Relaxed structures from a DFT study of a vacancy of As next to a vacancy of B in BAs (F-43m)

They can include metastable forms and reference structures, such as a clean host or a free molecule. Learned potentials proposed many of the starting structures, and made any amorphous part.

A periodic cell (127 As and 127 B atoms, charge +1, net moment 3 μB), relaxed in HSE06:
254
Lattice="-9.5425 9.5425 9.5425 9.5425 -9.5425 9.5425 9.5425 9.5425 -9.5425" pbc="T T T"
As 8.349 8.349 -8.35
B 9.542 7.157 -7.156
As 8.349 5.964 -5.964
As 5.963 8.347 -5.964
As 8.349 10.728 -5.964
As 5.955 13.113 -5.941
B 4.771 4.772 -4.771
B 9.543 4.771 -4.772
B 7.157 7.156 -4.771
B 4.77 9.539 -4.772
B 9.543 9.539 -4.77
B 7.157 11.914 -4.772
As 3.578 3.58 -3.578
As 8.35 3.58 -3.578
As 13.12 3.578 -3.58
As 5.964 5.964 -3.578
As 10.735 5.965 -3.578
As 3.578 8.349 -3.578
As 8.349 8.348 -3.577
As 5.96 10.73 -3.575
B 4.77 2.388 -2.384
B 2.385 4.776 -2.383
B 7.156 4.772 -2.385
B 11.927 4.769 -2.387
B 4.772 7.158 -2.386
B 9.543 7.156 -2.385
B 2.386 9.543 -2.387
B 7.157 9.539 -2.384
B 4.77 11.928 -2.385
As 3.578 1.195 -1.193
As 8.353 1.196 -1.191
As 13.121 1.193 -1.194
As 1.195 3.584 -1.191
As 5.963 3.58 -1.192
As 10.735 3.579 -1.194
As 3.577 5.966 -1.192
As 8.349 5.964 -1.192
As 5.963 8.349 -1.192
As 1.195 8.353 -1.193
As 3.577 10.735 -1.192
As 8.346 10.73 -1.187
As 1.191 13.121 -1.192
As 5.96 13.118 -1.187
As 3.572 15.503 -1.187
B -0.001 0 0.001
B 4.769 0.003 0.002
B 9.541 0 0.001
B 2.384 2.391 0.002
B 7.154 2.388 0.001
B 11.926 2.384 -0.002
B 16.692 2.38 -0.006
B 0.004 4.793 0.005
B 4.768 4.776 0.001
B 9.541 4.771 -0.001
B 14.307 4.765 -0.006
B 2.38 7.159 0.005
B 7.157 7.157 0
B 0.002 9.538 0.005
B 4.772 9.543 0
B 2.386 11.93 0
B -0.001 14.314 0
As 3.578 -1.193 1.194
As 8.349 -1.191 1.195
As 13.12 -1.193 1.193
As 1.194 1.192 1.191
As 5.964 1.194 1.193
As 10.734 1.193 1.193
As 15.507 1.191 1.194
As -1.169 3.584 1.193
As 3.576 3.584 1.191
As 8.349 3.579 1.193
As 13.118 3.58 1.194
As 1.182 5.997 1.204
As 5.963 5.966 1.193
As 10.733 5.965 1.192
As -1.161 8.34 1.204
As 8.348 8.349 1.194
As 3.578 8.353 1.19
As 1.195 10.736 1.19
As 5.963 10.735 1.194
As -1.192 13.121 1.193
As 3.578 13.121 1.194
As 1.191 15.506 1.194
B 4.77 -2.384 2.387
B 9.542 -2.386 2.387
B 14.313 -2.387 2.385
B 2.385 0 2.387
B 7.156 0.001 2.387
B 11.924 -0.003 2.384
B 16.698 -0.004 2.385
B -0.004 2.377 2.39
B 4.771 2.389 2.386
B 9.541 2.386 2.385
B 14.3 2.373 2.378
B 2.381 4.793 2.381
B 7.156 4.772 2.385
B 11.923 4.771 2.385
B 4.77 7.16 2.383
B 9.541 7.157 2.386
B -2.365 9.539 2.381
B 2.38 9.538 2.384
B 7.157 9.543 2.386
B 0.003 11.928 2.383
B 4.772 11.929 2.386
B -2.385 14.313 2.385
B 2.385 14.314 2.386
As 1.182 8.34 3.546
As 3.578 -3.578 3.579
As 8.349 -3.578 3.58
As 13.12 -3.578 3.579
As 1.193 -1.194 3.579
As 5.964 -1.192 3.579
As 10.734 -1.193 3.58
As 3.581 1.192 3.575
As 8.349 1.193 3.579
As 13.114 1.187 3.582
As 1.193 3.584 3.554
As 5.964 3.579 3.578
As 10.732 3.578 3.579
As 3.58 5.967 3.577
As 8.348 5.965 3.579
As 13.113 5.965 3.579
As 5.963 8.35 3.578
As -1.191 10.738 3.577
As 3.577 10.735 3.577
As -3.579 13.122 3.578
As 1.192 13.121 3.578
B 0.004 9.539 4.75
B 4.771 -4.771 4.771
B 9.543 -4.77 4.772
B 2.386 -2.386 4.772
B 7.157 -2.384 4.772
B 11.928 -2.385 4.771
B 4.773 0 4.774
B 9.542 0.001 4.771
B 2.392 2.38 4.778
B 7.157 2.386 4.772
B 11.924 2.385 4.771
B 4.772 4.774 4.769
B 9.541 4.772 4.771
B 14.298 4.773 4.771
B 2.381 7.162 4.75
B 7.156 7.158 4.771
B 11.923 7.158 4.773
B -4.778 9.549 4.778
B 4.768 9.543 4.768
B -2.384 11.93 4.769
B 2.385 11.926 4.768
B 0.143 4.615 4.928
B -2.543 7.301 4.929
As 8.35 -5.963 5.964
As 5.964 -3.578 5.964
As 10.735 -3.577 5.964
As 3.579 -1.192 5.964
As 8.35 -1.192 5.964
As 1.192 1.191 5.964
As 5.965 1.193 5.965
As 10.734 1.193 5.965
As -1.216 3.571 5.973
As 3.58 3.581 5.962
As 8.349 3.579 5.964
As 13.114 3.575 5.968
As -3.587 5.941 5.973
As 1.193 5.989 5.96
As 5.964 5.965 5.964
As 10.732 5.965 5.965
As -1.169 8.351 5.96
As 3.576 8.353 5.959
As 8.349 8.35 5.964
As -3.576 10.738 5.962
As 1.195 10.734 5.959
As 5.963 10.736 5.963
B 9.542 -7.154 7.157
B 7.159 -4.769 7.155
B 4.774 -2.385 7.157
B 9.545 -2.382 7.158
B 2.387 -0.001 7.159
B 7.16 0 7.159
B 0.007 2.373 7.17
B 4.773 2.385 7.158
B 9.542 2.387 7.156
B -2.385 4.773 7.172
B 2.392 4.765 7.163
B 7.157 4.771 7.157
B 11.924 4.772 7.158
B -4.785 7.165 7.17
B -0.004 7.153 7.166
B 4.771 7.157 7.154
B 9.541 7.158 7.158
B -7.159 9.545 7.159
B -2.392 9.549 7.163
B 2.384 9.541 7.152
B 7.154 9.542 7.155
B -0.001 11.928 7.154
B 4.77 11.927 7.155
As 5.966 -5.961 8.348
As 3.577 -3.575 8.347
As 8.351 -3.576 8.348
As 3.579 1.193 8.35
As 8.349 5.964 8.35
As 5.964 8.351 8.349
As 1.192 -1.193 8.35
As 5.969 -1.19 8.352
As 8.351 1.193 8.351
As 1.192 3.58 8.352
As 5.965 3.578 8.35
As -1.193 5.965 8.358
As 3.581 5.968 8.351
As -8.351 8.35 8.35
As -3.578 8.35 8.352
As 1.194 8.352 8.351
B 2.385 -2.386 9.543
B 7.178 -2.381 9.547
B 0.002 -0.003 9.546
B 4.776 -0.001 9.544
B -2.385 2.385 9.546
B 2.387 2.384 9.545
B 7.16 2.384 9.543
B -4.773 4.772 9.546
B 0 4.771 9.547
B 4.773 4.769 9.543
B -7.16 7.16 9.546
B -2.387 7.158 9.547
B 2.385 7.156 9.543
B 7.156 7.156 9.542
B 4.769 9.541 9.541
As 5.968 -3.553 10.735
As 3.577 -1.191 10.734
As 1.192 1.193 10.736
As 5.969 1.192 10.733
As -1.193 3.578 10.738
As 3.579 3.579 10.735
As -3.58 5.965 10.738
As 1.193 5.965 10.737
As 5.964 5.964 10.735
B 6.999 -4.928 11.784
B 4.762 -2.389 11.932
B 2.385 0 11.929
B 0 2.386 11.93
B 4.773 2.386 11.929
B -2.386 4.772 11.93
B 2.386 4.771 11.929
As 1.191 -1.191 13.121
As 5.968 -1.192 13.097
As -1.194 1.193 13.121
As 3.577 1.196 13.118
As -3.579 3.579 13.122
As 1.192 3.579 13.121
B -0.002 0.001 14.315
B -2.386 2.386 14.313
B 2.385 2.388 14.317
As 3.576 -1.193 15.506
As 1.193 1.194 15.507
As -1.19 1.192 17.889

A periodic cell (127 As and 127 B atoms, net moment 2 μB), relaxed in HSE06:
254
Lattice="-9.5425 9.5425 9.5425 9.5425 -9.5425 9.5425 9.5425 9.5425 -9.5425" pbc="T T T"
As 8.349 8.351 -8.35
B 9.542 7.157 -7.157
B 7.157 9.543 -7.156
As 8.35 5.963 -5.964
As 5.964 8.349 -5.964
B 4.771 4.77 -4.771
B 9.544 4.77 -4.77
B 7.157 7.156 -4.772
B 4.77 9.54 -4.771
B 7.151 11.918 -4.765
As 3.579 3.577 -3.577
As 13.122 3.578 -3.576
As 5.965 5.963 -3.579
As 10.737 5.964 -3.576
As 3.578 8.349 -3.579
As 8.35 8.349 -3.578
As 5.96 10.73 -3.574
B 14.316 2.389 -2.381
B 2.385 4.773 -2.382
B 7.157 4.77 -2.386
B 11.932 4.771 -2.381
B 4.772 7.156 -2.387
B 9.543 7.157 -2.385
B 7.156 9.54 -2.384
B 4.769 11.926 -2.383
As 3.579 1.193 -1.193
As 13.121 1.194 -1.193
As 1.192 3.587 -1.184
As 5.963 3.577 -1.194
As 10.737 3.577 -1.193
As 3.578 5.966 -1.193
As 8.349 5.963 -1.193
As 5.964 8.349 -1.193
As 1.197 8.354 -1.195
As 3.577 10.735 -1.192
As 8.346 10.734 -1.191
As 1.191 13.122 -1.193
As 5.96 13.118 -1.187
As 3.576 15.504 -1.191
B 0.001 0.002 0.001
B 14.315 0.004 0.002
B 2.384 2.39 0.002
B 7.156 2.382 -0.005
B 11.931 2.387 0.002
B 0.004 4.795 0.016
B 4.767 4.773 0.001
B 9.542 4.77 -0.001
B 2.383 7.161 0.002
B 7.156 7.156 0.001
B 0.004 9.541 0.002
B 4.774 9.543 0
B 2.386 11.931 0
B -0.002 14.314 0.001
As 3.578 -1.192 1.192
As 8.349 -1.192 1.192
As 13.121 -1.191 1.193
As 1.191 1.196 1.194
As 5.962 1.193 1.191
As 10.736 1.194 1.193
As 15.509 1.199 1.198
As -1.178 3.611 1.227
As 3.569 3.587 1.193
As 8.349 3.576 1.19
As 13.127 3.582 1.198
As 1.181 6.01 1.204
As 5.962 5.964 1.193
As 10.736 5.964 1.193
As -1.149 8.339 1.204
As 8.349 8.35 1.194
As 3.58 8.354 1.189
As 1.197 10.738 1.189
As 5.964 10.736 1.195
As -1.193 13.12 1.193
As 3.578 13.122 1.195
As 1.192 15.506 1.194
B 4.77 -2.384 2.386
B 9.542 -2.385 2.386
B 14.313 -2.386 2.385
B 2.384 0.002 2.385
B 7.155 0.001 2.385
B 11.927 -0.001 2.386
B -0.003 2.386 2.388
B 4.767 2.389 2.384
B 9.541 2.385 2.385
B 14.312 2.384 2.391
B 2.369 4.795 2.382
B 7.155 4.771 2.384
B 11.927 4.772 2.387
B 4.768 7.159 2.384
B 9.542 7.157 2.386
B -2.363 9.527 2.382
B 2.383 9.541 2.382
B 7.156 9.543 2.387
B 0.002 11.926 2.384
B 4.772 11.93 2.387
B 2.385 14.314 2.387
As 1.182 8.339 3.534
As 3.578 -3.578 3.58
As 8.35 -3.578 3.58
As 13.121 -3.579 3.578
As 1.193 -1.192 3.579
As 5.961 -1.19 3.579
As 10.734 -1.193 3.579
As -1.195 1.193 3.58
As 3.57 1.201 3.576
As 8.348 1.193 3.578
As 13.119 1.191 3.582
As -3.575 3.582 3.602
As 1.158 3.611 3.563
As 5.961 3.579 3.578
As 10.734 3.579 3.578
As 3.573 5.968 3.576
As 8.348 5.965 3.578
As -3.547 8.316 3.563
As 5.962 8.35 3.579
As -1.19 10.731 3.576
As 3.578 10.736 3.577
As -3.578 13.119 3.578
As 1.192 13.12 3.579
B 2.369 7.161 4.748
B 0.003 9.527 4.748
B 4.771 -4.771 4.773
B 9.544 -4.772 4.773
B 2.386 -2.385 4.773
B 7.155 -2.384 4.773
B 11.927 -2.387 4.772
B -0.001 0 4.771
B 4.766 0.005 4.772
B 9.541 0 4.772
B 2.37 2.4 4.767
B 7.155 2.386 4.771
B 11.924 2.385 4.772
B 0.002 4.718 4.825
B 4.768 4.775 4.768
B 9.541 4.772 4.771
B 14.302 4.766 4.777
B -2.439 7.159 4.825
B 7.155 7.159 4.772
B -4.758 9.528 4.767
B 4.767 9.542 4.77
B -2.383 11.925 4.768
B 2.385 11.925 4.77
As 1.158 5.98 5.932
As -1.178 8.316 5.932
As 8.35 -5.963 5.967
As 5.964 -3.577 5.967
As 10.735 -3.578 5.966
As 3.578 -1.19 5.966
As 8.349 -1.193 5.966
As 1.187 1.199 5.961
As 5.962 1.194 5.965
As 10.733 1.193 5.964
As -1.216 3.583 5.961
As 3.569 3.585 5.958
As 8.348 3.58 5.963
As 13.115 3.575 5.968
As -3.575 5.942 5.96
As 5.961 5.965 5.964
As 10.734 5.965 5.964
As -5.958 8.345 5.961
As 3.569 8.35 5.956
As 8.349 8.353 5.967
As -3.573 10.727 5.958
As 1.192 10.727 5.956
As 5.963 10.737 5.966
As -1.192 13.119 5.964
B 2.37 4.776 7.143
B -2.382 9.528 7.143
B 9.544 -7.153 7.161
B 7.16 -4.767 7.16
B 4.774 -2.384 7.161
B 9.544 -2.383 7.16
B 2.384 0.004 7.156
B 7.158 0 7.161
B 11.928 0.001 7.154
B -0.006 2.384 7.159
B 4.766 2.389 7.155
B 9.541 2.388 7.155
B -2.392 4.766 7.168
B 7.155 4.772 7.157
B 11.924 4.771 7.158
B -4.773 7.152 7.159
B -0.003 7.155 7.157
B 4.767 7.159 7.154
B 9.542 7.158 7.158
B -7.154 9.541 7.156
B 2.384 9.541 7.153
B 7.156 9.548 7.161
B -4.769 11.924 7.155
B 0.001 11.925 7.154
As 1.193 -1.191 8.35
As 3.578 1.194 8.349
As 8.351 1.193 8.35
As 1.187 3.582 8.344
As 5.962 3.578 8.349
As -1.195 5.963 8.35
As 3.57 5.967 8.342
As 8.348 5.965 8.35
As -3.576 8.345 8.344
As 1.191 8.349 8.347
As -8.349 8.35 8.35
As 5.962 8.353 8.35
As -1.191 10.728 8.342
As 8.352 -8.341 8.358
As 5.97 -5.957 8.359
As 3.586 -3.576 8.358
As 8.352 -3.575 8.355
As 5.972 -1.193 8.359
B 2.387 -2.384 9.544
B 0 -0.001 9.544
B 4.775 -0.001 9.544
B -2.386 2.385 9.546
B 2.384 2.387 9.539
B 7.158 2.382 9.543
B -4.773 4.771 9.546
B -0.001 4.772 9.543
B 4.766 4.771 9.538
B -7.158 7.158 9.544
B -2.386 7.156 9.543
B 2.384 7.158 9.541
B 7.155 7.158 9.542
B -4.77 9.541 9.539
B 0.001 9.542 9.541
B 7.161 -7.143 9.558
B 4.785 -4.767 9.558
B 7.18 -2.381 9.559
As 3.581 -1.193 10.737
As 1.193 1.194 10.735
As 5.972 1.184 10.736
As -1.193 3.579 10.737
As 3.578 3.577 10.733
As -3.579 5.965 10.737
As 1.193 5.964 10.735
As 5.961 5.964 10.733
As 5.996 -3.562 10.77
B 7.102 -4.825 11.925
B 4.771 -2.387 11.931
B 2.387 -0.001 11.927
B 0 2.385 11.929
B 4.774 2.382 11.927
B -2.385 4.772 11.929
B 2.386 4.77 11.928
B 7.155 4.77 11.927
As 3.578 -3.58 13.123
As 1.193 -1.192 13.121
As -1.193 1.193 13.122
As 3.586 1.185 13.119
As -3.578 3.58 13.123
As 1.195 3.576 13.121
B 2.385 -2.386 14.314
B 0 0.001 14.315
B -2.386 2.386 14.316
B 2.39 2.382 14.315
As 1.195 1.193 15.509

A periodic cell (127 As and 127 B atoms, charge +1, net moment 3 μB), relaxed in DD-r2SCAN (10.7% exact exchange):
254
Lattice="-9.5469 9.5469 9.5469 9.5469 -9.5469 9.5469 9.5469 9.5469 -9.5469" pbc="T T T"
B 9.546 7.16 -7.16
As 8.353 5.966 -5.967
As 5.966 8.351 -5.967
As 8.353 10.733 -5.967
As 5.961 13.122 -5.946
B 4.773 4.774 -4.773
B 9.547 4.773 -4.774
B 7.16 7.159 -4.774
B 4.772 9.544 -4.774
B 9.547 9.543 -4.772
B 7.161 11.92 -4.775
As 3.58 3.582 -3.58
As 8.354 3.581 -3.58
As 13.127 3.58 -3.582
As 5.966 5.967 -3.58
As 10.74 5.967 -3.58
As 3.579 8.353 -3.579
As 8.353 8.351 -3.579
As 5.964 10.736 -3.577
B 4.772 2.389 -2.385
B 2.386 4.778 -2.384
B 7.16 4.774 -2.387
B 11.933 4.771 -2.389
B 4.774 7.161 -2.387
B 9.547 7.159 -2.386
B 2.387 9.547 -2.388
B 7.16 9.544 -2.386
B 4.773 11.933 -2.386
As 3.58 1.195 -1.194
As 8.357 1.196 -1.192
As 13.127 1.194 -1.195
As 1.196 3.585 -1.192
As 5.966 3.582 -1.193
As 10.741 3.581 -1.195
As 3.579 5.968 -1.193
As 8.353 5.967 -1.193
As 1.195 8.356 -1.193
As 5.966 8.353 -1.193
As 3.579 10.74 -1.193
As 8.349 10.735 -1.188
As 1.192 13.127 -1.193
As 5.964 13.124 -1.188
As 3.574 15.51 -1.188
B -0.001 0 0
B 4.771 0.003 0.002
B 9.546 0 0
B 2.385 2.392 0.002
B 7.157 2.389 0.001
B 11.931 2.385 -0.002
B 16.7 2.38 -0.007
B 0.004 4.795 0.005
B 4.771 4.778 0
B 9.545 4.773 -0.001
B 14.313 4.767 -0.007
B 2.38 7.161 0.006
B 7.16 7.16 0
B 0 9.541 0.006
B 4.774 9.547 0
B 2.387 11.935 0
B 0 14.321 0
As 3.58 -1.194 1.194
As 8.353 -1.192 1.195
As 13.126 -1.194 1.194
As 1.194 1.193 1.192
As 5.967 1.195 1.193
As 10.739 1.193 1.194
As 15.514 1.192 1.194
As -1.171 3.587 1.195
As 3.578 3.585 1.191
As 8.353 3.581 1.193
As 13.125 3.581 1.194
As 1.182 5.997 1.204
As 5.966 5.968 1.193
As 10.739 5.967 1.192
As -1.164 8.343 1.204
As 3.58 8.356 1.191
As 8.352 8.353 1.194
As 1.195 10.74 1.191
As 5.966 10.74 1.194
As -1.193 13.127 1.193
As 3.579 13.127 1.194
As 1.192 15.513 1.194
As -1.194 17.899 1.192
B 4.773 -2.386 2.388
B 9.546 -2.387 2.387
B 14.32 -2.388 2.386
B 2.386 0 2.388
B 7.159 0.001 2.388
B 11.93 -0.003 2.384
B 16.706 -0.004 2.386
B -0.005 2.378 2.391
B 4.773 2.39 2.387
B 9.545 2.386 2.386
B 14.307 2.374 2.379
B 2.382 4.795 2.382
B 7.159 4.774 2.386
B 11.929 4.773 2.386
B 4.772 7.163 2.384
B 9.546 7.16 2.387
B -2.366 9.543 2.382
B 2.38 9.541 2.386
B 7.16 9.548 2.387
B 0.003 11.933 2.384
B 4.774 11.934 2.386
B -2.386 14.32 2.386
B 2.387 14.321 2.387
As 3.58 -3.58 3.58
As 8.353 -3.58 3.581
As 13.127 -3.58 3.58
As 1.194 -1.195 3.58
As 5.967 -1.193 3.58
As 10.739 -1.194 3.581
As 3.582 1.192 3.577
As 8.353 1.194 3.58
As 13.121 1.188 3.584
As 1.191 3.587 3.558
As 5.967 3.581 3.58
As 10.738 3.58 3.58
As 3.582 5.969 3.578
As 8.352 5.967 3.58
As 13.12 5.967 3.58
As 1.182 8.343 3.55
As 5.966 8.354 3.579
As -1.192 10.743 3.578
As 3.579 10.74 3.579
As -3.58 13.128 3.58
As 1.193 13.127 3.579
B 4.773 -4.773 4.773
B 9.547 -4.773 4.774
B 2.387 -2.388 4.774
B 7.161 -2.386 4.774
B 11.934 -2.387 4.773
B 4.775 0 4.776
B 9.546 0.001 4.773
B 2.393 2.38 4.78
B 7.161 2.387 4.774
B 11.93 2.386 4.773
B 4.775 4.776 4.771
B 9.546 4.774 4.773
B 14.306 4.775 4.772
B 2.382 7.165 4.752
B 7.159 7.161 4.773
B 11.929 7.161 4.774
B 0.004 9.543 4.752
B 4.771 9.547 4.77
B -4.781 9.554 4.78
B -2.385 11.936 4.771
B 2.386 11.932 4.77
B 0.14 4.622 4.926
B -2.539 7.301 4.926
As 8.354 -5.966 5.966
As 5.967 -3.58 5.966
As 10.74 -3.579 5.967
As 3.581 -1.193 5.967
As 8.354 -1.193 5.967
As 1.192 1.192 5.966
As 5.968 1.194 5.967
As 10.739 1.193 5.968
As -1.214 3.575 5.972
As 3.581 3.583 5.964
As 8.353 3.58 5.967
As 13.122 3.577 5.97
As -3.586 5.946 5.972
As 1.191 5.99 5.96
As 5.967 5.967 5.967
As 10.738 5.967 5.968
As -1.171 8.352 5.96
As 3.578 8.356 5.962
As 8.353 8.354 5.967
As -3.578 10.742 5.964
As 1.196 10.739 5.962
As 5.966 10.741 5.965
B 9.546 -7.157 7.16
B 7.162 -4.771 7.158
B 4.776 -2.387 7.16
B 9.55 -2.383 7.161
B 2.389 -0.002 7.162
B 7.164 0 7.163
B 0.007 2.374 7.173
B 4.775 2.386 7.162
B 9.547 2.388 7.16
B -2.386 4.775 7.174
B 2.393 4.767 7.167
B 7.161 4.773 7.16
B 11.93 4.774 7.161
B -4.787 7.168 7.173
B -0.005 7.156 7.169
B 4.773 7.16 7.158
B 9.545 7.161 7.161
B -7.163 9.55 7.162
B 2.385 9.545 7.155
B 7.157 9.547 7.158
B -2.394 9.554 7.167
B -0.001 11.934 7.158
B 4.772 11.933 7.158
As 5.969 -5.964 8.352
As 3.579 -3.576 8.351
As 8.355 -3.578 8.352
As 1.193 -1.194 8.354
As 5.972 -1.191 8.355
As 3.581 1.194 8.353
As 8.355 1.193 8.354
As 1.192 3.581 8.355
As 5.968 3.58 8.354
As -1.194 5.967 8.361
As 3.582 5.971 8.355
As 8.353 5.967 8.354
As -8.354 8.353 8.354
As -3.58 8.353 8.355
As 1.194 8.355 8.354
As 5.967 8.354 8.352
B 2.386 -2.387 9.547
B 0.002 -0.003 9.55
B 4.778 -0.001 9.549
B 2.389 2.385 9.549
B 7.164 2.385 9.547
B 4.775 4.771 9.547
B -7.163 7.163 9.55
B 2.386 7.16 9.547
B 7.159 7.159 9.546
B 4.771 9.545 9.545
B 7.181 -2.382 9.552
B -2.386 2.386 9.55
B -4.775 4.774 9.55
B 0 4.773 9.551
B -2.388 7.161 9.551
As 5.973 -3.557 10.742
As 3.579 -1.192 10.739
As 1.193 1.193 10.741
As 5.972 1.192 10.738
As -1.194 3.58 10.743
As 3.581 3.581 10.74
As -3.581 5.967 10.743
As 1.194 5.967 10.742
As 5.967 5.967 10.74
B 7.008 -4.926 11.793
B 4.765 -2.391 11.938
B 2.386 0 11.934
B 0 2.386 11.935
B 4.776 2.387 11.934
B -2.387 4.774 11.935
B 2.387 4.773 11.935
As 1.192 -1.192 13.127
As 5.973 -1.195 13.104
As -1.194 1.194 13.127
As 3.579 1.196 13.124
As -3.58 3.58 13.127
As 1.193 3.581 13.127
B -0.001 0.001 14.321
B -2.387 2.387 14.32
B 2.386 2.389 14.323
As 3.578 -1.194 15.513
As 1.194 1.195 15.514
As -1.19 1.192 17.898
